Relaxed surfaces of MgCrB4 (Pbam)

Miller indices refer to the conventional cell with roughly a = 5.8 Å, b = 11.2 Å, c = 3.2 Å. A slab's termination, or an adsorbate's site, needn't be the most stable one. Unless it was free, the lattice is the bulk crystal's, which may come from another functional.

A (101) slab (128 B, 32 Cr and 32 Mg atoms), relaxed in PBEsol:
192
Lattice="6.6491 0 0 -0.0007 22.4154 0 0 0 25.4505" pbc="T T F"
Cr 0.492 4.744 7.524
B 3.368 9.048 7.502
Cr 0.492 15.952 7.524
B 3.368 20.256 7.502
Mg 0.665 1.73 7.617
B 5.383 6.504 7.576
Mg 0.665 12.938 7.617
B 5.383 17.712 7.576
B 3.791 10.638 7.701
B 3.791 21.846 7.701
B 4.455 7.861 7.752
B 4.454 19.069 7.752
B 5.111 0.357 8.208
B 5.214 5.014 8.247
Mg 1.985 7.351 8.249
B 5.11 11.565 8.208
B 5.214 16.222 8.247
Mg 1.985 18.559 8.249
B 4.848 2.035 8.261
Cr 1.918 10.2 8.307
B 4.847 13.243 8.261
Cr 1.918 21.408 8.307
B 5.784 3.389 8.472
B 5.784 14.597 8.472
B 6.003 7.796 8.592
B 6.002 19.004 8.592
B 6.571 10.836 8.754
B 6.571 22.044 8.754
Cr 3.256 0.97 8.931
Mg 3.24 3.807 8.877
B 6.439 6.186 8.924
Cr 3.255 12.178 8.931
Mg 3.24 15.015 8.877
B 6.438 17.393 8.924
B 0.305 9.099 9.039
B 0.304 20.307 9.039
B 0.762 3.566 9.336
B 0.762 14.774 9.336
B 1.122 5.281 9.521
B 1.122 16.488 9.521
B 1.193 0.584 9.566
Cr 4.403 6.532 9.567
Mg 4.562 9.506 9.638
B 1.193 11.792 9.566
Cr 4.403 17.74 9.567
Mg 4.562 20.714 9.638
B 1.712 2.229 9.892
B 1.711 13.436 9.892
B 1.866 9 10.02
B 1.865 20.208 10.02
Cr 5.761 4.657 10.273
B 2.454 5.971 10.306
B 2.39 10.655 10.266
Cr 5.761 15.865 10.273
B 2.454 17.179 10.306
B 2.39 21.863 10.266
Mg 5.804 1.728 10.394
Mg 5.804 12.936 10.394
B 2.837 7.683 10.543
B 2.837 18.891 10.543
B 3.297 2.097 10.772
B 3.297 13.304 10.772
Cr 0.364 10.318 10.874
Cr 0.363 21.525 10.874
B 3.677 0.361 10.961
B 3.738 5.039 11.015
Mg 0.391 7.299 11.015
B 3.677 11.569 10.961
B 3.738 16.246 11.015
Mg 0.391 18.506 11.015
B 4.27 3.413 11.317
B 4.27 14.62 11.317
B 4.423 7.8 11.378
B 4.422 19.008 11.378
Cr 1.679 0.92 11.631
B 4.939 6.162 11.634
Cr 1.679 12.128 11.631
B 4.939 17.369 11.634
Mg 1.648 3.906 11.686
B 5.033 10.853 11.718
Mg 1.648 15.114 11.686
B 5.033 22.061 11.718
B 5.411 9.142 11.91
B 5.411 20.349 11.91
B 5.852 3.526 12.154
B 5.852 14.734 12.154
B 6.227 5.248 12.348
B 6.227 16.456 12.348
B 6.316 0.554 12.431
Cr 2.935 6.505 12.374
Mg 2.949 9.503 12.378
B 6.316 11.762 12.431
Cr 2.934 17.712 12.374
Mg 2.949 20.711 12.378
B 0.179 2.187 12.711
B 0.331 9.021 12.739
B 0.178 13.394 12.711
B 0.331 20.229 12.739
B 0.843 10.654 13.02
B 0.843 21.861 13.02
Mg 4.209 1.705 13.073
Cr 4.224 4.703 13.076
B 0.932 5.96 13.102
Mg 4.209 12.912 13.073
Cr 4.224 15.911 13.076
B 0.932 17.167 13.102
B 1.306 7.681 13.296
B 1.306 18.889 13.296
B 1.748 2.066 13.541
B 1.747 13.274 13.541
B 2.126 0.355 13.733
B 2.125 11.562 13.733
B 2.22 5.046 13.816
Mg 5.51 7.301 13.764
Cr 5.48 10.288 13.819
B 2.22 16.254 13.816
Mg 5.51 18.509 13.764
Cr 5.479 21.495 13.819
B 2.736 3.407 14.072
B 2.889 7.795 14.134
B 2.736 14.615 14.072
B 2.888 19.003 14.134
Mg 0.118 3.909 14.436
B 3.421 6.169 14.436
Mg 0.118 15.117 14.436
B 3.42 17.377 14.436
B 3.482 10.846 14.489
B 3.481 22.054 14.489
Cr 0.146 0.89 14.576
Cr 0.146 12.098 14.576
B 3.862 9.111 14.678
B 3.861 20.319 14.678
B 4.322 3.524 14.907
B 4.322 14.732 14.907
B 4.705 5.237 15.145
Mg 1.355 9.48 15.056
B 4.704 16.444 15.145
Mg 1.355 20.687 15.056
B 4.769 0.553 15.185
Cr 1.398 6.551 15.178
B 4.768 11.76 15.185
Cr 1.397 17.759 15.178
B 5.293 2.207 15.431
B 5.293 13.415 15.431
B 5.447 8.979 15.559
B 5.447 20.187 15.559
Mg 2.597 1.701 15.813
Mg 2.596 12.909 15.813
Cr 2.755 4.676 15.884
B 6.037 5.927 15.93
B 5.966 10.624 15.884
Cr 2.755 15.883 15.884
B 6.037 17.135 15.93
B 5.965 21.831 15.884
B 6.397 7.642 16.114
B 6.397 18.849 16.114
B 0.205 2.109 16.412
B 0.205 13.316 16.412
B 0.72 5.022 16.526
Cr 3.903 10.238 16.52
B 0.72 16.23 16.526
Cr 3.903 21.445 16.52
Mg 3.919 7.401 16.574
Mg 3.918 18.608 16.574
B 0.588 0.372 16.697
B 0.587 11.579 16.697
B 1.156 3.411 16.858
B 1.156 14.619 16.858
B 1.375 7.819 16.978
B 1.374 19.026 16.978
Cr 5.241 1.007 17.143
Cr 5.24 12.215 17.143
Mg 5.174 3.857 17.202
B 1.945 6.194 17.203
B 2.311 9.173 17.19
B 2.048 10.851 17.243
Mg 5.173 15.064 17.202
B 1.944 17.401 17.203
B 2.311 20.38 17.19
B 2.048 22.058 17.243
B 3.368 0.57 17.749
B 2.704 3.346 17.698
B 3.368 11.777 17.749
B 2.704 14.554 17.698
Mg 6.494 9.478 17.834
Mg 6.493 20.685 17.834
B 3.791 2.16 17.949
B 1.776 4.703 17.875
Cr 0.017 6.463 17.926
B 3.791 13.367 17.949
B 1.775 15.911 17.875
Cr 0.017 17.671 17.926

A (110) slab (96 B, 24 Cr and 24 Mg atoms), relaxed in PBEsol:
144
Lattice="6.3889 0 0 0 12.6342 0 0 0 29.6249" pbc="T T F"
Mg 0 1.792 7.318
Mg 3.194 1.792 7.318
B 1.597 12.488 7.353
B 4.792 12.488 7.353
B 1.597 10.872 7.624
B 4.792 10.872 7.624
B 1.597 3.6 7.998
B 4.792 3.6 7.998
Cr 0 11.767 8.501
Cr 3.194 11.767 8.501
B 1.597 5.196 8.637
B 4.792 5.196 8.637
Mg 0 8.767 8.595
Mg 3.194 8.767 8.595
B 1.597 6.926 8.693
B 4.792 6.926 8.693
B 1.597 0.7 8.842
B 4.792 0.7 8.842
B 1.597 2.352 9.196
B 4.792 2.352 9.196
Cr 0 3.876 9.258
Cr 3.194 3.876 9.258
B 1.597 10.458 9.284
B 4.792 10.458 9.284
Cr 0 6.182 9.729
Cr 3.194 6.182 9.729
B 1.597 12.102 10.025
B 4.792 12.102 10.025
B 1.597 7.607 10.289
B 4.792 7.607 10.289
B 1.597 4.817 10.459
B 4.792 4.817 10.459
B 1.597 9.304 10.604
B 4.792 9.304 10.604
Cr 0 10.81 10.69
Cr 3.194 10.81 10.69
Mg 0 1.211 10.826
Mg 3.194 1.211 10.826
B 1.597 3.132 10.752
B 4.792 3.132 10.752
B 1.597 6.259 11.369
B 4.792 6.259 11.369
B 1.597 11.964 11.723
B 4.792 11.964 11.723
Mg 0 8.155 12.089
Mg 3.194 8.155 12.089
B 1.597 10.253 12.123
B 4.792 10.253 12.123
B 1.597 2.438 12.349
B 4.792 2.438 12.349
Mg 0 4.484 12.345
Mg 3.194 4.484 12.345
B 1.597 0.693 12.741
B 4.792 0.693 12.741
B 1.597 6.34 13.073
B 4.792 6.34 13.073
Cr 0 1.824 13.743
Cr 3.194 1.824 13.743
B 1.597 9.572 13.72
B 4.792 9.572 13.72
Mg 0 11.454 13.656
Mg 3.194 11.454 13.656
B 1.597 3.345 13.893
B 4.792 3.345 13.893
B 1.597 7.847 13.946
B 4.792 7.847 13.946
B 1.597 5.032 14.264
B 4.792 5.032 14.264
B 1.597 0.533 14.461
B 4.792 0.533 14.461
Cr 0 6.517 14.573
Cr 3.194 6.517 14.573
Cr 0 8.809 15.052
Cr 3.194 8.809 15.052
B 1.597 2.159 15.164
B 4.792 2.159 15.164
B 1.597 10.294 15.361
B 4.792 10.294 15.361
B 1.597 7.479 15.679
B 4.792 7.479 15.679
B 1.597 11.981 15.732
B 4.792 11.981 15.732
Cr 0 0.868 15.882
Cr 3.194 0.868 15.882
B 1.597 5.754 15.905
B 4.792 5.754 15.905
Mg 0 3.872 15.968
Mg 3.194 3.872 15.968
B 1.597 8.986 16.552
B 4.792 8.986 16.552
B 1.597 1.999 16.884
B 4.792 1.999 16.884
B 1.597 0.254 17.276
B 4.792 0.254 17.276
Mg 0 10.842 17.28
Mg 3.194 10.842 17.28
B 1.597 5.073 17.502
B 4.792 5.073 17.502
Mg 0 7.171 17.536
Mg 3.194 7.171 17.536
B 1.597 3.362 17.902
B 4.792 3.362 17.902
B 1.597 9.067 18.256
B 4.792 9.067 18.256
Mg 0 1.481 18.799
Mg 3.194 1.481 18.799
Cr 0 4.516 18.935
Cr 3.194 4.516 18.935
B 1.597 12.194 18.873
B 4.792 12.194 18.873
B 1.597 6.022 19.021
B 4.792 6.022 19.021
B 1.597 10.509 19.166
B 4.792 10.509 19.166
B 1.597 7.719 19.336
B 4.792 7.719 19.336
B 1.597 3.224 19.6
B 4.792 3.224 19.6
Cr 0 9.144 19.896
Cr 3.194 9.144 19.896
B 1.597 4.868 20.341
B 4.792 4.868 20.341
B 1.597 0.34 20.429
B 4.792 0.34 20.429
Cr 0 11.45 20.367
Cr 3.194 11.45 20.367
B 1.597 1.992 20.783
B 4.792 1.992 20.783
B 1.597 8.4 20.932
B 4.792 8.4 20.932
Mg 0 6.559 21.03
Mg 3.194 6.559 21.03
B 1.597 10.129 20.988
B 4.792 10.129 20.988
Cr 0 3.559 21.124
Cr 3.194 3.559 21.124
B 1.597 11.726 21.627
B 4.792 11.726 21.627
B 1.597 4.454 22.001
B 4.792 4.454 22.001
Mg 0 0.899 22.306
Mg 3.194 0.899 22.306
B 1.597 2.838 22.272
B 4.792 2.838 22.272

A (111) slab (64 B, 16 Cr and 16 Mg atoms, net moment 3.3 μB), relaxed in PBEsol with the first 37 atoms held:
96
Lattice="6.6491 0 0 1.5344 11.5526 0 0 0 25.6094" pbc="T T F"
B 2.648 5.181 10.712
B 5.205 0.095 10.884
Cr 6.003 6.405 11.035
B 4.83 1.81 11.101
B 1.819 9.063 11.214
Cr 0.645 4.468 11.28
B 1.444 10.778 11.431
B 4.001 5.692 11.603
Cr 3.202 0.458 11.721
Mg 6.021 9.303 11.769
B 5.813 2.97 11.946
B 3.394 8.728 12.019
B 5.283 4.625 12.061
B 4.377 7.307 12.219
B 2.726 11.503 12.336
Mg 3.185 3.361 12.437
Mg 1.929 6.833 12.596
B 3.923 10.243 12.697
B 0.737 2.887 12.813
B 1.72 1.466 13.013
B 6.48 5.569 12.972
B 5.95 7.223 13.087
Mg 5.742 0.89 13.264
Cr 1.912 9.735 13.312
B 1.113 4.502 13.43
B 5.204 10.968 13.602
B 3.295 1.131 13.819
Cr 4.469 5.725 13.753
B 6.933 8.383 13.932
Cr 5.76 3.789 13.998
B 6.558 10.098 14.149
B 2.466 5.012 14.321
Cr 3.202 11.332 14.439
Mg 4.486 8.624 14.487
B 4.278 2.291 14.664
B 1.859 8.048 14.737
B 3.749 3.945 14.779
Mg 4.759 8.074 7.383
B 2.687 6.824 7.723
B 2.334 8.428 7.923
Cr 4.935 11.064 7.905
Mg 2.198 2.243 8.005
B 3.966 5.891 8.223
B 6.607 0.734 8.396
Cr 7.455 7.118 8.49
B 3.331 9.708 8.45
B 2.937 11.442 8.642
B 6.295 2.378 8.654
Cr 2.129 5.133 8.734
B 5.469 6.357 8.85
Mg 7.564 10.022 8.991
Cr 4.79 1.156 9.117
B 0.684 3.618 9.181
B 6.778 5.295 9.286
B 4.884 9.407 9.365
B 2.694 0.611 9.622
Mg 4.704 4 9.562
B 5.854 8.015 9.558
Mg 3.439 7.53 9.991
B 5.424 10.912 9.983
B 2.264 3.532 10.149
B 3.221 2.126 10.35
B 1.32 6.241 10.298
B 7.476 7.929 10.394
Cr 3.407 10.419 10.581
Mg 0.681 1.573 10.665
B 2.846 6.653 14.911
Mg 1.629 2.664 15.077
B 7.848 10.802 15.063
Mg 6.922 6.195 15.28
B 2.408 9.57 15.414
B 5.873 2.181 15.506
B 0.201 0.782 15.688
B 4.931 4.889 15.772
Mg 4.098 0.082 15.922
B 4.423 6.558 15.85
Cr 7.026 8.995 16.024
B 6.206 3.818 16.243
Cr 2.899 5.103 16.397
B 3.665 10.279 16.402
B 1.728 0.435 16.639
Cr 4.245 3.041 16.643
B 5.347 7.8 16.556
B 5.038 9.412 16.95
B 1.031 4.343 16.962
B 2.726 1.713 17.228
B 2.319 3.32 17.235
Mg 3.022 7.946 17.208
Cr 1.638 10.634 17.183
B 1.288 5.954 17.37
B 7.267 7.404 17.407
B 6.392 10.124 17.72
B 4.389 1.476 17.827
Mg 6.785 1.98 17.761
B 7.714 8.896 17.944
B 5.219 0.139 18.087

A (010) slab (32 B, 8 Cr and 8 Mg atoms), relaxed in PBEsol:
48
Lattice="6.3889 0 0 3.1944 5.8314 0 0 0 24.3268" pbc="T T F"
B 1.597 0.073 7.279
B 4.792 0.073 7.279
B 1.597 1.709 7.383
B 4.792 1.709 7.383
Mg 3.194 3.557 7.686
Mg 6.389 3.557 7.686
Cr 3.194 0.725 8.346
Cr 6.389 0.725 8.346
B 4.792 5.113 8.781
B 7.986 5.113 8.781
B 1.597 2.145 9.053
B 4.792 2.145 9.053
B 4.792 3.676 9.747
B 7.986 3.676 9.747
B 1.597 0.67 9.929
B 4.792 0.67 9.929
Cr 3.194 5.084 10.244
Cr 6.389 5.084 10.244
Mg 3.194 2.189 11.067
Mg 6.389 2.189 11.067
B 4.792 4.134 11.449
B 7.986 4.134 11.449
B 1.597 0.089 11.554
B 4.792 0.089 11.554
B 4.792 3.005 12.772
B 7.986 3.005 12.772
B 1.597 1.218 12.877
B 4.792 1.218 12.877
Mg 3.194 5.104 13.259
Mg 6.389 5.104 13.259
Cr 3.194 2.167 14.082
Cr 6.389 2.167 14.082
B 4.792 3.585 14.397
B 7.986 3.585 14.397
B 1.597 0.76 14.579
B 4.792 0.76 14.579
B 4.792 5.06 15.274
B 7.986 5.06 15.274
B 1.597 2.196 15.545
B 4.792 2.196 15.545
Cr 3.194 3.639 15.981
Cr 6.389 3.639 15.981
Mg 3.194 0.639 16.641
Mg 6.389 0.639 16.641
B 4.792 4.624 16.943
B 7.986 4.624 16.943
B 4.792 2.988 17.047
B 7.986 2.988 17.047

A (021) slab (128 B, 32 Cr and 32 Mg atoms), relaxed in PBEsol with the first 72 atoms held:
192
Lattice="11.6628 0 0 5.831 12.9008 0 0 0 25.0284" pbc="T T F"
B 7.976 5.35 10.655
B 13.807 5.35 10.655
B 6.603 11.801 10.655
B 12.434 11.801 10.655
B 5.149 5.166 10.761
B 10.981 5.166 10.761
B 9.429 11.617 10.76
B 15.26 11.617 10.76
Mg 0.716 1.481 11.023
Mg 6.548 1.481 11.023
Mg 8.031 7.93 11.023
Mg 13.863 7.93 11.023
Cr 3.651 0.791 11.416
Cr 9.483 0.791 11.416
Cr 5.095 7.24 11.416
Cr 10.927 7.24 11.416
B 7.547 3.859 11.505
B 13.378 3.859 11.505
B 7.03 10.309 11.505
B 12.861 10.309 11.505
B 5.753 3.747 11.569
B 11.584 3.747 11.569
B 8.826 10.197 11.57
B 14.657 10.197 11.57
B 4.632 2.591 12.228
B 10.464 2.591 12.228
B 2.837 2.704 12.164
B 8.668 2.704 12.164
B 4.116 9.042 12.228
B 9.947 9.042 12.228
B 5.909 9.154 12.164
B 11.741 9.154 12.164
Cr 6.567 5.66 12.317
Cr 12.399 5.66 12.317
Cr 8.011 12.109 12.318
Cr 13.843 12.109 12.318
Mg 3.631 4.971 12.71
Mg 9.462 4.971 12.71
Mg 10.946 11.42 12.711
Mg 16.778 11.42 12.711
B 2.233 1.284 12.973
B 8.065 1.284 12.973
B 6.513 7.735 12.973
B 12.345 7.735 12.973
B 5.06 1.1 13.078
B 10.891 1.1 13.078
B 3.687 7.55 13.078
B 9.518 7.55 13.078
B 0.772 0.482 13.431
B 6.603 0.482 13.431
B 7.976 6.932 13.431
B 13.807 6.932 13.431
B 3.598 0.298 13.535
B 9.429 0.298 13.535
B 5.149 6.748 13.536
B 10.981 6.748 13.536
Mg 6.548 3.063 13.798
Mg 12.379 3.063 13.798
Mg 8.031 9.512 13.798
Mg 13.863 9.512 13.798
Cr 3.651 2.373 14.191
Cr 9.483 2.373 14.191
Cr 5.095 8.822 14.192
Cr 10.927 8.822 14.192
B 5.753 5.329 14.345
B 11.584 5.329 14.345
B 7.547 5.441 14.281
B 13.378 5.441 14.281
B 8.826 11.779 14.345
B 14.657 11.779 14.345
B 7.03 11.891 14.281
B 12.861 11.891 14.281
Mg 3.614 1.914 7.355
Mg 9.445 1.914 7.355
Mg 5.137 8.366 7.355
Mg 10.968 8.366 7.355
B 6.532 4.666 7.54
B 12.363 4.666 7.54
B 8.047 11.117 7.543
B 13.878 11.117 7.543
B 2.091 3.763 7.808
B 7.923 3.763 7.808
B 3.641 4.37 7.788
B 9.472 4.37 7.788
B 6.656 10.207 7.803
B 12.488 10.207 7.803
B 5.107 10.822 7.789
B 10.938 10.822 7.789
B 5.122 3.624 8.034
B 10.954 3.624 8.034
B 9.456 10.075 8.036
B 15.288 10.075 8.036
Mg 8.075 6.311 8.26
Mg 13.907 6.311 8.26
Mg 6.501 12.758 8.261
Mg 12.333 12.758 8.261
B 1.638 2.219 8.644
B 7.469 2.219 8.644
Cr 5.104 5.584 8.593
Cr 10.936 5.584 8.593
B 7.107 8.67 8.638
B 12.938 8.67 8.638
Cr 9.474 12.035 8.594
Cr 15.306 12.035 8.594
B 5.727 2.16 8.725
B 11.559 2.16 8.725
B 8.851 8.611 8.725
B 14.682 8.611 8.725
B 4.603 0.996 9.405
B 10.434 0.996 9.405
B 2.781 1.092 9.364
B 8.612 1.092 9.364
B 4.143 7.446 9.405
B 9.975 7.446 9.405
B 5.964 7.543 9.368
B 11.796 7.543 9.368
Cr 6.577 4.066 9.545
Cr 12.408 4.066 9.545
Cr 8.002 10.516 9.547
Cr 13.833 10.516 9.547
Mg 3.624 3.337 10.001
Mg 9.455 3.337 10.001
Mg 5.123 9.786 10.001
Mg 10.955 9.786 10.001
B 6.513 6.137 10.2
B 12.345 6.137 10.2
B 8.064 12.587 10.199
B 13.895 12.587 10.199
B 3.692 5.984 10.304
B 9.523 5.984 10.304
B 10.886 12.434 10.302
B 16.717 12.434 10.302
B 2.813 4.273 14.931
B 8.645 4.273 14.931
B 5.932 10.724 14.93
B 11.763 10.724 14.93
B 4.655 4.167 14.981
B 10.487 4.167 14.981
B 9.924 10.617 14.979
B 15.755 10.617 14.979
Cr 2.191 0.758 15.115
Cr 8.022 0.758 15.115
Cr 6.559 7.211 15.118
Cr 12.39 7.211 15.118
Mg 5.14 0.177 15.414
Mg 10.972 0.177 15.414
Mg 3.605 6.627 15.413
Mg 9.437 6.627 15.413
B 2.221 2.825 15.736
B 8.052 2.825 15.736
B 6.523 9.276 15.733
B 12.354 9.276 15.733
B 5.076 2.675 15.874
B 10.908 2.675 15.874
B 9.499 9.127 15.87
B 15.33 9.127 15.87
B 6.596 2.006 16.217
B 12.427 2.006 16.217
B 7.981 8.46 16.218
B 13.813 8.46 16.218
B 5.123 8.323 16.349
B 10.954 8.323 16.349
B 3.617 1.873 16.351
B 9.449 1.873 16.351
Mg 6.575 4.657 16.61
Mg 12.407 4.657 16.61
Mg 8.004 11.103 16.611
Mg 13.835 11.103 16.611
Cr 3.681 4.025 16.828
Cr 9.512 4.025 16.828
Cr 5.071 10.473 16.83
Cr 10.902 10.473 16.83
B 1.218 0.473 17.09
B 7.049 0.473 17.09
B 7.528 6.923 17.09
B 13.36 6.923 17.09
B 3.037 0.419 17.162
B 8.868 0.419 17.162
B 5.707 6.873 17.167
B 11.538 6.873 17.167
B 2.81 5.703 17.463
B 4.549 5.686 17.48
B 8.641 5.703 17.463
B 10.38 5.686 17.48
B 10.027 12.135 17.48
B 15.858 12.135 17.48
B 5.936 12.151 17.461
B 11.767 12.151 17.461
Cr 2.152 2.247 17.761
Cr 7.983 2.247 17.761
Cr 6.585 8.691 17.751
Cr 12.416 8.691 17.751
